Relaxed point defects in SiC2N4 (Pn-3m)

Each is one defect in a periodic cell, named by the atoms that it adds and removes. Nearby atoms may have rearranged, and its site needn't be the most stable one. Unless it was free, the lattice is the bulk crystal's, which may come from another functional.

V in place of one Si atom (C16N32Si7V, charge -3), loosely relaxed in r2SCAN:
56
Lattice="6.6413 -6.6413 -6.6413 6.6413 6.6413 -6.6413 6.6413 -6.6413 6.6413" pbc="T T T"
C 13.243 -3.089 -10.068
C 9.866 0.215 -9.724
N 12.71 -2.293 -9.342
N 10.761 -0.386 -9.192
Si 11.671 -1.487 -8.256
N 10.724 -2.483 -7.402
N 12.704 -0.553 -7.265
C 10.047 -3.275 -6.712
C 6.81 -0.015 -6.54
C 13.242 0.025 -6.36
N 14.559 -6.062 -6.164
N 7.167 -6.316 -6.136
N 9.391 -4.039 -6.066
N 9.097 2.904 -6.061
N 7.573 0.654 -5.878
N 16.123 -3.911 -5.474
V 8.28 -5.205 -4.99
Si 8.291 1.889 -4.999
Si 14.957 -4.989 -4.915
N 13.556 -4.19 -4.436
N 7.095 2.73 -4.172
N 9.371 -6.384 -3.893
N 7.178 -4.056 -3.883
N 9.392 1.23 -3.905
C 12.861 -3.491 -3.723
N 15.574 -5.809 -3.57
C 3.553 0.238 -3.425
C 9.898 0.249 -3.384
C 10.049 -7.102 -3.218
C 6.523 -3.292 -3.235
N 12.125 -2.796 -3.075
C 13.663 -10.03 -3.017
N 10.43 -0.677 -2.835
N 5.808 -2.51 -2.57
N 10.747 -7.877 -2.526
N 4.094 -0.35 -2.527
N 12.969 -9.468 -2.212
Si 11.364 -1.786 -1.933
Si 5.028 -1.457 -1.618
Si 11.817 -8.468 -1.456
N 10.239 -2.773 -1.117
N 12.448 -1.141 -0.909
N 12.7 -7.313 -0.572
N 6.074 -0.522 -0.644
N 3.953 -2.196 -0.52
C 9.566 -3.465 -0.402
N 11.057 -9.455 -0.298
C 13.136 -0.384 -0.186
C 6.967 0.038 -0.068
C 3.216 -2.964 0.039
N 8.831 -4.156 0.278
C 10.259 -10.016 0.405
N 7.115 -6.059 1.241
Si 8.351 -4.982 1.664
N 9.698 -5.797 2.281
N 7.775 -3.928 2.84

Ga in place of one Si atom (C16GaN32Si7, charge -1), loosely relaxed in r2SCAN:
56
Lattice="6.6413 -6.6413 -6.6413 6.6413 6.6413 -6.6413 6.6413 -6.6413 6.6413" pbc="T T T"
N 10.933 -0.842 -9.614
N 12.462 -3.041 -9.024
Si 11.666 -1.701 -8.349
N 12.838 -0.694 -7.65
N 10.558 -2.173 -7.22
C 19.61 -6.51 -6.689
C 13.213 -6.55 -6.582
C 9.813 -2.895 -6.561
C 6.651 -0.043 -6.626
C 9.822 3.453 -6.565
N 7.081 -5.797 -6.1
N 13.97 -5.906 -5.897
N 15.84 -3.895 -5.911
N 9.043 -3.514 -5.887
N 7.248 0.741 -5.927
N 9.196 2.672 -5.891
Si 15.003 -4.985 -4.944
Ga 8.263 -4.928 -4.947
Si 8.298 1.612 -4.946
N 9.578 -6.126 -4.376
N 16.08 -5.994 -4.144
N 9.344 0.584 -4.128
N 14.114 -4.133 -3.798
N 7.416 2.489 -3.816
C 10.15 -6.706 -3.495
C 16.815 -6.732 -3.535
N 7.349 -4.256 -3.458
C 10.048 -0.201 -3.541
C 13.511 -3.335 -3.123
C 6.618 3.069 -3.121
N 10.765 -1.006 -2.997
C 6.617 -3.454 -2.948
N 12.621 -9.344 -2.655
N 4.04 -0.656 -2.702
N 10.763 -7.3 -2.615
N 5.872 -2.67 -2.373
N 12.955 -2.542 -2.4
Si 11.663 -8.337 -1.695
Si 11.641 -1.71 -1.726
Si 4.899 -1.591 -1.587
N 10.634 -2.839 -0.959
N 10.662 -9.312 -0.744
N 12.686 -7.461 -0.676
N 3.784 -2.389 -0.595
N 12.137 -0.555 -0.644
N 5.809 -0.54 -0.626
C 6.734 -6.614 -0.206
C 9.91 -3.358 -0.147
C 9.942 -9.932 -0.007
N 7.281 -5.879 0.581
N 9.169 -3.873 0.658
Si 8.317 -5.001 1.572
N 9.399 -6.049 2.322
N 7.411 -4.185 2.732
C 10.027 -6.666 3.152
C 6.694 -3.434 3.35

Ga in place of one Si atom (C16GaN32Si7, charge +1, atomic moments summing to 1.4 μB), loosely relaxed in r2SCAN:
56
Lattice="6.6413 -6.6413 -6.6413 6.6413 6.6413 -6.6413 6.6413 -6.6413 6.6413" pbc="T T T"
C 13.408 -3.087 -10.073
C 9.889 0.041 -9.872
N 12.711 -2.377 -9.392
N 10.594 -0.631 -9.159
Si 11.66 -1.626 -8.323
N 10.754 -2.781 -7.507
N 12.521 -0.723 -7.202
C 10.059 -3.611 -6.953
C 10.07 3.091 -6.776
C 16.734 -3.596 -6.741
C 13.131 -6.661 -6.487
C 19.542 -6.557 -6.505
C 6.536 -0.003 -6.508
C 13.222 -0.009 -6.526
N 9.397 -4.483 -6.443
N 15.975 -4.28 -6.1
N 9.365 2.41 -6.075
N 13.823 -5.959 -5.791
N 7.198 0.747 -5.836
N 6.716 -5.763 -5.718
Si 14.921 -4.97 -4.99
Ga 8.252 -4.947 -5.02
Si 8.303 1.695 -4.991
N 14.106 -3.764 -4.156
N 7.775 -3.412 -4.066
N 7.491 2.891 -4.133
N 9.129 -6.141 -3.884
N 15.804 -5.919 -3.908
N 9.166 0.723 -3.924
C 13.424 -9.748 -3.403
C 13.397 -3.11 -3.43
C 6.923 -2.898 -3.38
C 9.844 -0.029 -3.269
C 9.85 -6.78 -3.172
C 3.231 0.001 -3.206
N 12.772 -9.028 -2.688
N 12.719 -2.401 -2.73
N 6.108 -2.302 -2.702
N 10.493 -0.782 -2.587
N 3.904 -0.729 -2.523
N 10.537 -7.438 -2.407
Si 11.583 -1.71 -1.703
Si 11.664 -8.377 -1.6
Si 4.976 -1.678 -1.641
N 4.157 -2.929 -0.87
N 10.875 -9.614 -0.776
N 10.769 -2.905 -0.847
N 12.384 -0.716 -0.619
N 12.478 -7.391 -0.505
N 5.759 -0.724 -0.495
C 10.07 -3.553 -0.106
N 9.4 -4.256 0.608
N 7.248 -5.941 0.825
Si 8.317 -4.964 1.681
N 7.467 -3.765 2.493
N 9.168 -5.912 2.781

Ga in place of one Si atom (C16GaN32Si7, atomic moments summing to 0.7 μB), loosely relaxed in r2SCAN:
56
Lattice="6.6413 -6.6413 -6.6413 6.6413 6.6413 -6.6413 6.6413 -6.6413 6.6413" pbc="T T T"
N 10.912 -0.857 -9.612
N 12.45 -3.053 -9.019
Si 11.675 -1.702 -8.364
N 12.824 -0.708 -7.629
N 10.539 -2.168 -7.226
C 19.636 -6.511 -6.698
C 13.223 -6.55 -6.589
C 9.806 -2.89 -6.563
C 6.661 -0.035 -6.642
N 7.11 -5.794 -6.111
N 13.97 -5.899 -5.902
N 15.839 -3.885 -5.906
N 9.037 -3.508 -5.881
N 7.274 0.731 -5.939
N 9.183 2.697 -5.877
Si 15.003 -4.983 -4.946
Ga 8.275 -4.921 -4.926
Si 8.297 1.622 -4.947
N 9.6 -6.121 -4.393
N 16.086 -5.997 -4.158
N 9.35 0.585 -4.142
N 14.105 -4.149 -3.793
N 7.398 2.469 -3.81
C 10.159 -6.709 -3.503
C 16.805 -6.739 -3.539
N 7.325 -4.281 -3.455
C 10.058 -0.18 -3.539
C 13.507 -3.348 -3.12
C 6.604 3.054 -3.116
N 10.788 -0.966 -2.98
C 6.601 -3.468 -2.942
N 12.604 -9.351 -2.664
N 4.044 -0.667 -2.709
N 10.752 -7.307 -2.621
N 5.869 -2.681 -2.366
N 12.952 -2.553 -2.397
Si 11.667 -8.348 -1.691
Si 11.643 -1.723 -1.735
Si 4.895 -1.584 -1.582
N 10.638 -2.809 -0.929
N 10.65 -9.29 -0.739
N 12.685 -7.435 -0.703
N 3.792 -2.391 -0.591
N 5.832 -0.551 -0.638
N 12.163 -0.55 -0.65
C 6.734 -6.624 -0.195
C 9.908 -3.342 -0.129
C 9.934 -9.918 -0.002
C 3.179 -3.179 0.083
N 7.297 -5.887 0.575
N 9.161 -3.868 0.659
Si 8.315 -5.003 1.578
N 9.403 -6.04 2.33
N 7.394 -4.197 2.73
C 10.03 -6.667 3.152
C 6.678 -3.442 3.343

Cu in place of one Si atom (C16CuN32Si7, charge -1), loosely relaxed in r2SCAN:
56
Lattice="6.6413 -6.6413 -6.6413 6.6413 6.6413 -6.6413 6.6413 -6.6413 6.6413" pbc="T T T"
C 13.105 -0.137 -12.794
N 12.461 -2.792 -9.182
N 10.552 -0.81 -9.218
Si 11.542 -1.747 -8.201
N 12.61 -0.71 -7.379
N 10.622 -2.597 -7.102
C 16.54 -3.26 -6.681
C 13.288 -0.017 -6.66
C 10.013 3.268 -6.684
C 10.134 -3.177 -6.129
N 13.973 -5.978 -5.958
N 15.919 -4.017 -5.967
N 7.317 0.684 -5.957
N 9.278 2.637 -5.956
N 6.892 -6.266 -5.144
N 9.714 -3.687 -5.116
Cu 8.302 -4.976 -4.992
Si 14.944 -4.992 -4.983
Si 8.298 1.66 -4.981
N 7.012 -3.559 -4.855
N 9.593 -6.389 -4.848
N 15.93 -5.966 -4.01
N 13.968 -4.006 -4.012
N 9.282 0.68 -4.012
N 7.327 2.649 -4.007
C 10.095 -6.806 -3.829
C 6.508 -3.144 -3.836
C 13.258 -9.953 -3.3
C 16.57 -6.705 -3.294
C 13.331 -3.265 -3.295
C 3.349 0.008 -3.301
C 10.029 0.054 -3.292
C 6.577 3.259 -3.276
N 5.937 -2.659 -2.855
N 10.662 -7.292 -2.846
N 12.557 -9.271 -2.592
N 12.71 -2.516 -2.577
N 4.053 -0.674 -2.597
N 10.783 -0.554 -2.569
Si 11.525 -8.21 -1.755
Si 5.066 -1.753 -1.761
Si 11.7 -1.586 -1.572
N 10.501 -9.136 -0.757
N 12.471 -7.211 -0.754
N 4.112 -2.758 -0.774
N 10.644 -2.631 -0.747
N 6.09 -0.843 -0.749
N 12.605 -0.717 -0.478
C 13.219 -6.592 -0.035
C 9.957 -3.313 -0.027
C 6.702 -0.084 -0.033
N 7.335 -5.961 0.691
N 9.26 -4.003 0.682
Si 8.298 -4.978 1.668
N 9.283 -5.939 2.646
N 7.321 -4.004 2.643

Cu in place of one Si atom (C16CuN32Si7, charge +1, atomic moments summing to 1.6 μB), loosely relaxed in r2SCAN:
56
Lattice="6.6413 -6.6413 -6.6413 6.6413 6.6413 -6.6413 6.6413 -6.6413 6.6413" pbc="T T T"
N 12.602 -2.571 -9.313
N 10.465 -0.842 -9.165
Si 11.564 -1.748 -8.29
N 10.663 -2.831 -7.338
N 12.406 -0.794 -7.204
C 10.219 -3.747 -6.68
C 13.192 -0.046 -6.673
C 13.192 -6.522 -6.621
C 16.669 -3.432 -6.619
N 6.814 -5.318 -6.002
N 9.818 -4.684 -6.01
N 7.312 0.729 -6.002
N 9.288 2.628 -5.972
N 13.872 -5.864 -5.876
N 15.98 -4.093 -5.887
Si 8.298 1.671 -5.016
Si 14.934 -4.985 -4.925
Cu 8.343 -4.943 -4.877
N 7.34 2.666 -4.062
N 14.058 -3.911 -3.968
N 9.24 0.68 -4.037
N 15.816 -6.028 -3.946
N 8.859 -6.47 -3.837
N 7.801 -3.558 -3.754
C 6.648 3.362 -3.365
C 9.818 -6.949 -3.26
C 13.405 -3.19 -3.264
C 9.929 -0.023 -3.346
C 16.472 -6.748 -3.24
C 6.844 -3.022 -3.234
N 10.769 -7.478 -2.708
N 5.902 -2.478 -2.686
N 10.611 -0.74 -2.654
N 12.729 -9.348 -2.591
N 3.895 -0.647 -2.619
N 12.768 -2.453 -2.549
Si 4.927 -1.556 -1.659
Si 11.656 -1.581 -1.657
Si 11.7 -8.428 -1.641
N 10.719 -9.423 -0.722
N 12.544 -7.359 -0.675
N 4.056 -2.603 -0.684
N 5.864 -0.524 -0.731
N 12.563 -0.519 -0.676
N 10.805 -2.543 -0.586
C 13.034 -12.886 -0.027
C 13.257 -6.638 -0.018
C 3.344 -3.304 -0.009
C 10.019 -3.285 -0.045
N 7.321 -5.937 0.504
N 9.253 -4.034 0.499
Si 8.299 -4.997 1.492
N 9.266 -5.977 2.449
N 7.347 -4.002 2.455
C 9.905 -6.628 3.236
C 6.714 -3.358 3.25

Cu in place of one Si atom (C16CuN32Si7, charge +3), loosely relaxed in r2SCAN:
56
Lattice="6.6413 -6.6413 -6.6413 6.6413 6.6413 -6.6413 6.6413 -6.6413 6.6413" pbc="T T T"
C 13.399 -3.195 -9.952
C 10.098 0.144 -9.891
N 12.741 -2.461 -9.251
N 10.772 -0.524 -9.145
Si 11.765 -1.539 -8.256
N 10.788 -2.575 -7.343
N 12.685 -0.642 -7.181
C 9.943 3.317 -6.781
C 10.198 -3.431 -6.711
C 16.461 -3.296 -6.719
C 6.705 6.29 -6.658
N 9.678 -4.356 -6.128
N 9.149 2.708 -6.11
N 7.609 -6.54 -5.988
N 15.799 -3.977 -5.978
N 14.073 -6.121 -5.855
N 7.233 0.744 -5.912
Cu 8.35 -5.095 -5.059
Si 14.958 -5.013 -4.955
Si 8.297 1.724 -5.044
N 6.885 -3.935 -4.672
N 9.347 0.728 -4.189
N 16.076 -5.809 -3.982
N 13.896 -4.114 -4.005
N 7.423 2.718 -3.999
C 6.5 -3.33 -3.686
C 10.01 0.029 -3.468
N 8.996 -5.438 -3.306
C 13.163 -3.467 -3.302
C 13.255 -9.83 -3.249
C 3.51 0.11 -3.21
C 9.79 -6.299 -2.964
N 6.019 -2.68 -2.777
N 10.705 -0.67 -2.769
N 12.463 -9.086 -2.72
N 12.414 -2.838 -2.592
N 4.295 -0.588 -2.612
N 10.581 -7.117 -2.534
Si 5.121 -1.724 -1.694
Si 11.465 -1.744 -1.744
Si 11.513 -8.222 -1.646
N 10.464 -9.253 -0.835
N 4.072 -2.712 -0.839
N 10.349 -2.553 -0.787
N 6.202 -0.972 -0.656
N 12.516 -0.878 -0.73
N 12.436 -7.332 -0.57
C 9.789 -3.282 -0.004
C 13.167 -6.61 0.069
C 6.811 -0.211 0.058
C 6.703 -6.619 0.222
N 9.205 -3.995 0.771
N 7.356 -5.971 0.999
Si 8.337 -4.918 1.875
N 9.391 -5.809 2.84
N 7.409 -3.922 2.86

Cu in place of one Si atom (C16CuN32Si7, charge -2, atomic moments summing to 0.9 μB), loosely relaxed in r2SCAN:
56
Lattice="6.6413 -6.6413 -6.6413 6.6413 6.6413 -6.6413 6.6413 -6.6413 6.6413" pbc="T T T"
C 13.061 -0.201 -12.869
N 10.638 -0.748 -9.287
N 12.509 -2.721 -9.228
Si 11.58 -1.696 -8.244
N 12.671 -0.65 -7.465
N 10.637 -2.528 -7.207
C 10.178 -3.114 -6.209
N 13.982 -5.972 -5.957
N 15.908 -4.023 -5.969
N 7.334 0.685 -5.941
N 9.263 2.636 -5.942
N 6.869 -6.301 -5.266
N 9.734 -3.658 -5.245
Cu 8.299 -4.981 -4.999
Si 14.944 -4.991 -4.993
Si 8.299 1.661 -4.975
N 9.623 -6.414 -4.722
N 6.977 -3.544 -4.728
N 15.929 -5.947 -4.027
N 13.969 -4.024 -4.029
N 9.274 0.691 -4.011
N 7.334 2.633 -4.003
C 6.448 -3.099 -3.756
C 10.151 -6.856 -3.749
C 13.291 -9.984 -3.26
C 16.613 -6.665 -3.336
C 13.288 -3.304 -3.337
C 3.314 0.039 -3.262
C 10.001 0.021 -3.316
C 6.605 3.29 -3.297
N 10.713 -7.317 -2.737
N 5.883 -2.636 -2.747
N 12.627 -2.577 -2.645
N 10.736 -0.624 -2.616
N 12.621 -9.33 -2.505
N 3.986 -0.616 -2.51
Si 11.573 -8.249 -1.713
Si 5.019 -1.713 -1.72
Si 11.665 -1.633 -1.616
N 10.586 -2.688 -0.831
N 10.577 -9.184 -0.706
N 12.529 -7.295 -0.687
N 4.056 -2.672 -0.706
N 6.017 -0.794 -0.701
N 12.591 -0.781 -0.583
C 6.679 -6.627 -0.06
C 9.928 -3.342 -0.067
C 9.934 -9.928 -0.015
C 13.256 -6.636 0.007
C 3.336 -3.329 -0.002
C 6.667 -0.058 -0.008
N 7.339 -5.957 0.699
N 9.258 -4.002 0.693
Si 8.298 -4.976 1.665
N 9.278 -5.935 2.633
N 7.325 -4.007 2.631

Cu in place of one Si atom (C16CuN32Si7, atomic moments summing to 2.4 μB), relaxed in r2SCAN:
56
Lattice="6.6413 -6.6413 -6.6413 6.6413 6.6413 -6.6413 6.6413 -6.6413 6.6413" pbc="T T T"
C 13.302 -3.269 -10.007
N 12.618 -2.569 -9.302
N 10.483 -0.825 -9.171
Si 11.555 -1.763 -8.281
N 10.658 -2.907 -7.432
N 12.411 -0.779 -7.218
C 10.199 -3.745 -6.673
C 13.189 -0.034 -6.671
C 13.196 -6.531 -6.63
C 16.684 -3.439 -6.626
N 9.8 -4.632 -5.952
N 7.317 0.721 -6.004
N 9.298 2.624 -5.996
N 13.877 -5.865 -5.891
N 6.788 -5.359 -5.914
N 15.991 -4.108 -5.901
Si 8.3 1.676 -5.03
Si 14.932 -4.978 -4.928
Cu 8.31 -4.999 -4.827
N 9.233 0.678 -4.05
N 7.355 2.687 -4.073
N 15.819 -6.022 -3.954
N 14.044 -3.918 -3.97
N 8.689 -6.516 -3.754
N 7.949 -3.479 -3.748
C 13.381 -3.201 -3.264
C 9.926 -0.016 -3.348
C 9.669 -6.968 -3.202
C 16.484 -6.737 -3.247
C 6.97 -3.011 -3.207
N 10.627 -7.49 -2.654
N 6.017 -2.473 -2.668
N 3.921 -0.704 -2.663
N 12.705 -9.281 -2.633
N 12.742 -2.466 -2.553
N 10.605 -0.721 -2.645
Si 11.656 -8.388 -1.67
Si 4.969 -1.59 -1.692
Si 11.667 -1.551 -1.642
N 12.563 -0.425 -0.769
N 10.744 -9.428 -0.717
N 12.543 -7.335 -0.708
N 4.087 -2.654 -0.736
N 5.863 -0.54 -0.732
N 10.814 -2.558 -0.598
C 13.027 -12.877 -0.005
C 13.257 -6.634 -0.035
C 3.364 -3.329 -0.045
C 10.041 -3.302 -0.044
N 7.308 -5.927 0.531
N 9.285 -4.051 0.522
Si 8.301 -4.988 1.513
N 9.252 -5.988 2.476
N 7.361 -3.986 2.485
C 9.911 -6.66 3.23
C 6.708 -3.319 3.248

Cu in place of one Si atom (C16CuN32Si7, charge +2, atomic moments summing to 0.7 μB), loosely relaxed in r2SCAN:
56
Lattice="6.6413 -6.6413 -6.6413 6.6413 6.6413 -6.6413 6.6413 -6.6413 6.6413" pbc="T T T"
C 13.27 -3.286 -9.983
N 12.573 -2.595 -9.28
N 10.434 -0.851 -9.134
Si 11.542 -1.754 -8.272
N 10.652 -2.876 -7.339
N 12.383 -0.791 -7.193
C 10.207 -3.79 -6.678
C 13.179 -0.049 -6.667
C 13.211 -6.549 -6.632
C 16.679 -3.461 -6.619
C 6.629 -0.024 -6.63
N 6.794 -5.247 -6.056
N 9.852 -4.752 -6.013
N 7.324 0.693 -5.962
N 9.268 2.649 -5.957
N 13.867 -5.889 -5.871
N 15.998 -4.121 -5.882
Si 8.292 1.678 -4.991
Cu 8.311 -4.987 -4.95
Si 14.925 -4.996 -4.92
N 14.034 -3.92 -3.984
N 9.245 0.692 -4.022
N 7.331 2.678 -4.045
N 15.825 -6.025 -3.941
N 7.749 -3.458 -3.878
N 8.891 -6.326 -3.744
C 13.405 -3.186 -3.27
C 6.79 -2.992 -3.297
C 9.946 0.002 -3.329
C 9.813 -6.9 -3.203
C 16.459 -6.753 -3.223
N 5.835 -2.516 -2.712
N 12.718 -9.293 -2.641
N 10.704 -7.488 -2.622
N 10.638 -0.698 -2.63
N 3.903 -0.644 -2.638
N 12.79 -2.435 -2.549
Si 11.672 -1.575 -1.66
Si 11.714 -8.445 -1.616
Si 4.895 -1.543 -1.644
N 5.912 -0.56 -0.765
N 10.729 -9.456 -0.73
N 12.561 -7.385 -0.654
N 4.057 -2.609 -0.676
N 12.584 -0.477 -0.712
N 10.849 -2.551 -0.58
C 13.049 -12.845 -0.067
C 3.335 -3.301 0.003
C 10.055 -3.29 -0.046
N 7.32 -5.943 0.502
N 9.277 -4.04 0.484
Si 8.298 -4.983 1.476
N 7.354 -3.974 2.443
N 9.249 -5.948 2.473
C 9.9 -6.611 3.236
C 6.713 -3.32 3.221

Cu in place of one Si atom (C16CuN32Si7, charge -3), loosely relaxed in r2SCAN:
56
Lattice="6.6413 -6.6413 -6.6413 6.6413 6.6413 -6.6413 6.6413 -6.6413 6.6413" pbc="T T T"
C 13.564 -3.157 -10.013
N 11.005 -0.57 -9.642
N 12.815 -2.566 -9.284
Si 11.77 -1.51 -8.438
N 12.803 -0.421 -7.627
N 10.724 -2.234 -7.451
C 16.529 -3.57 -6.847
C 10.046 -3.088 -6.808
C 10.03 2.996 -6.78
N 15.662 -4.273 -6.362
C 12.833 -6.582 -6.3
C 6.572 -0.17 -6.297
N 9.386 -3.847 -6.186
N 9.384 2.197 -6.136
N 7.001 -6.053 -6.035
N 7.083 0.761 -5.708
N 13.53 -5.838 -5.644
Si 14.921 -5.081 -5.079
Cu 8.246 -4.925 -4.958
Si 8.335 1.6 -4.958
N 15.987 -6.219 -4.446
N 7.706 2.898 -4.091
N 14.482 -3.97 -3.876
N 9.18 0.586 -3.923
N 9.388 -6.096 -3.823
N 7.207 -3.677 -3.81
C 16.815 -6.7 -3.698
C 13.507 -3.434 -3.369
C 9.842 -0.295 -3.418
C 13.359 -9.756 -3.336
C 6.582 -2.852 -3.242
C 10.081 -6.609 -3.016
N 10.483 -1.17 -2.901
N 12.578 -2.889 -2.845
N 5.946 -1.902 -2.675
N 12.699 -9.142 -2.545
N 3.54 -0.629 -2.187
N 10.831 -7.082 -2.105
Si 11.626 -1.876 -1.849
Si 4.813 -1.572 -1.554
Si 11.67 -8.312 -1.464
N 12.526 -0.781 -1.086
N 10.737 -2.938 -0.852
N 10.719 -9.541 -0.75
N 4.068 -2.931 -0.827
N 12.67 -7.731 -0.208
N 5.446 -0.674 -0.25
C 13.092 -0.087 -0.192
C 6.738 -6.431 -0.143
C 10.115 -3.536 -0.019
N 7.308 -5.786 0.71
N 9.535 -4.157 0.849
Si 8.3 -4.887 1.724
N 7.381 -3.682 2.462
N 8.969 -5.895 2.887
C 9.601 -6.578 3.66

Pd in place of one Si atom (C16N32PdSi7, charge -2), loosely relaxed in r2SCAN:
56
Lattice="6.6413 -6.6413 -6.6413 6.6413 6.6413 -6.6413 6.6413 -6.6413 6.6413" pbc="T T T"
C 10.122 0.073 -10.02
C 13.264 -3.38 -9.869
N 10.968 -0.539 -9.416
N 12.562 -2.747 -9.12
Si 11.557 -1.663 -8.274
N 10.331 -2.409 -7.491
N 12.575 -0.805 -7.21
C 9.412 -3.018 -6.913
C 9.949 3.305 -6.657
C 13.199 -6.606 -6.604
C 13.281 -0.032 -6.613
N 8.2 -6.402 -6.394
N 8.477 -3.557 -6.398
N 14.048 -5.997 -5.991
N 15.937 -4.007 -5.945
N 7.356 0.659 -5.92
N 9.26 2.643 -5.912
Pd 8.319 -4.971 -4.972
Si 14.965 -4.997 -4.995
Si 8.308 1.647 -4.942
N 13.945 -4.043 -4.06
N 15.93 -5.941 -3.992
N 9.301 0.688 -3.974
N 7.319 2.596 -3.961
N 8.078 -3.547 -3.559
N 8.482 -6.386 -3.546
C 13.259 -9.861 -3.386
C 13.172 -3.392 -3.395
C 10.017 0.041 -3.243
C 7.114 -3.045 -3.061
C 9.414 -6.904 -3.004
N 12.558 -9.109 -2.755
N 12.381 -2.756 -2.746
N 3.985 -0.76 -2.687
N 6.144 -2.489 -2.514
N 10.739 -0.576 -2.5
N 10.327 -7.484 -2.388
Si 11.557 -8.274 -1.657
Si 5.009 -1.667 -1.671
Si 11.751 -1.633 -1.628
N 12.578 -7.217 -0.794
N 3.998 -2.699 -0.769
N 12.941 -0.837 -0.84
N 10.739 -2.501 -0.568
N 5.709 -0.568 -0.568
N 10.972 -9.429 -0.544
C 0.606 -0.27 -0.267
C 13.288 -6.613 -0.03
C 10.013 -3.243 0.045
C 10.127 -10.032 0.069
N 7.345 -5.913 0.653
N 9.292 -3.973 0.687
Si 8.3 -4.941 1.645
N 9.249 -5.915 2.64
N 7.312 -3.954 2.59
C 9.938 -6.653 3.309

Pd in place of one Si atom (C16N32PdSi7, atomic moments summing to 1.5 μB), loosely relaxed in r2SCAN:
56
Lattice="6.6413 -6.6413 -6.6413 6.6413 6.6413 -6.6413 6.6413 -6.6413 6.6413" pbc="T T T"
C 13.077 -0.222 -12.827
N 10.609 -0.756 -9.311
N 12.424 -2.814 -9.182
Si 11.616 -1.635 -8.284
N 12.733 -0.61 -7.546
N 10.669 -2.342 -7.083
C 16.528 -3.269 -6.677
C 9.981 3.261 -6.638
C 10.174 -3.015 -6.191
N 13.962 -5.999 -5.993
N 15.862 -4.009 -5.994
N 7.315 0.664 -5.918
N 9.236 2.646 -5.915
N 9.712 -3.624 -5.254
N 6.902 -6.305 -5.213
Si 14.907 -4.997 -5.02
Pd 8.3 -4.969 -4.895
Si 8.281 1.648 -4.948
N 9.734 -6.331 -4.776
N 7 -3.477 -4.81
N 13.894 -4.044 -4.068
N 15.899 -5.94 -4.04
N 9.27 0.672 -3.991
N 7.305 2.609 -3.967
C 10.197 -6.862 -3.784
C 6.423 -3.092 -3.807
C 16.578 -6.665 -3.353
C 13.29 -3.293 -3.341
C 3.291 -0.004 -3.252
C 10.026 0.057 -3.28
C 6.552 3.231 -3.258
C 13.325 -9.996 -3.23
N 5.808 -2.653 -2.852
N 10.73 -7.424 -2.843
N 12.694 -2.533 -2.615
N 10.795 -0.541 -2.564
N 12.661 -9.351 -2.456
N 3.953 -0.648 -2.474
Si 11.607 -8.285 -1.685
Si 4.982 -1.731 -1.697
Si 11.654 -1.648 -1.629
N 10.593 -2.678 -0.823
N 6.111 -0.897 -0.766
N 10.536 -9.157 -0.72
N 12.466 -7.191 -0.738
N 4.094 -2.775 -0.72
N 12.572 -0.829 -0.471
C 6.706 -6.589 -0.103
C 6.705 -0.118 -0.057
C 13.218 -6.593 -0.006
C 9.953 -3.343 -0.045
N 7.334 -5.916 0.674
N 9.306 -4.015 0.718
Si 8.315 -4.983 1.673
N 9.264 -5.994 2.627
N 7.358 -4.01 2.656

Pd in place of one Si atom (C16N32PdSi7, charge +2, atomic moments summing to 3 μB), loosely relaxed in r2SCAN:
56
Lattice="6.6413 -6.6413 -6.6413 6.6413 6.6413 -6.6413 6.6413 -6.6413 6.6413" pbc="T T T"
C 13.288 -3.264 -10.007
N 12.621 -2.51 -9.34
N 10.491 -0.748 -9.157
Si 11.6 -1.673 -8.312
N 10.712 -2.855 -7.433
N 12.456 -0.752 -7.209
C 10.141 -3.78 -6.902
C 16.538 -3.284 -6.675
C 6.696 -0.086 -6.618
C 13.219 -0.031 -6.607
N 9.601 -4.772 -6.43
N 6.846 -5.206 -6.228
N 13.953 -5.929 -5.975
N 7.364 0.665 -5.957
N 9.267 2.649 -5.957
N 15.917 -3.999 -5.931
Pd 8.323 -4.954 -4.952
Si 14.923 -4.971 -4.981
Si 8.305 1.666 -4.99
N 15.881 -5.968 -4.013
N 13.937 -4.015 -4.006
N 9.269 0.701 -4.008
N 7.316 2.639 -4.04
N 9.799 -5.211 -3.678
N 7.043 -4.762 -3.477
C 9.954 -0.038 -3.351
C 16.509 -6.676 -3.27
C 13.344 -3.287 -3.252
C 10.261 -6.207 -3.134
C 6.472 -3.769 -3.043
N 4.113 -0.748 -2.784
N 12.459 -9.288 -2.738
N 10.637 -0.79 -2.698
N 10.784 -7.136 -2.563
N 5.875 -2.842 -2.546
N 12.762 -2.555 -2.484
Si 11.634 -8.321 -1.652
Si 4.98 -1.657 -1.679
Si 11.636 -1.637 -1.655
N 10.507 -9.202 -0.786
N 6.08 -0.72 -0.837
N 12.488 -0.466 -0.728
N 12.679 -7.496 -0.637
N 10.759 -2.569 -0.578
N 3.967 -2.493 -0.643
C 13.02 -12.832 -0.144
C 6.694 -0.004 -0.078
C 3.298 -3.25 0.018
C 10.009 -3.292 0.038
N 7.327 -5.956 0.646
N 9.267 -4.009 0.657
Si 8.296 -4.99 1.628
N 9.268 -5.961 2.602
N 7.321 -4.018 2.605
C 10.005 -6.673 3.235
C 6.577 -3.332 3.256
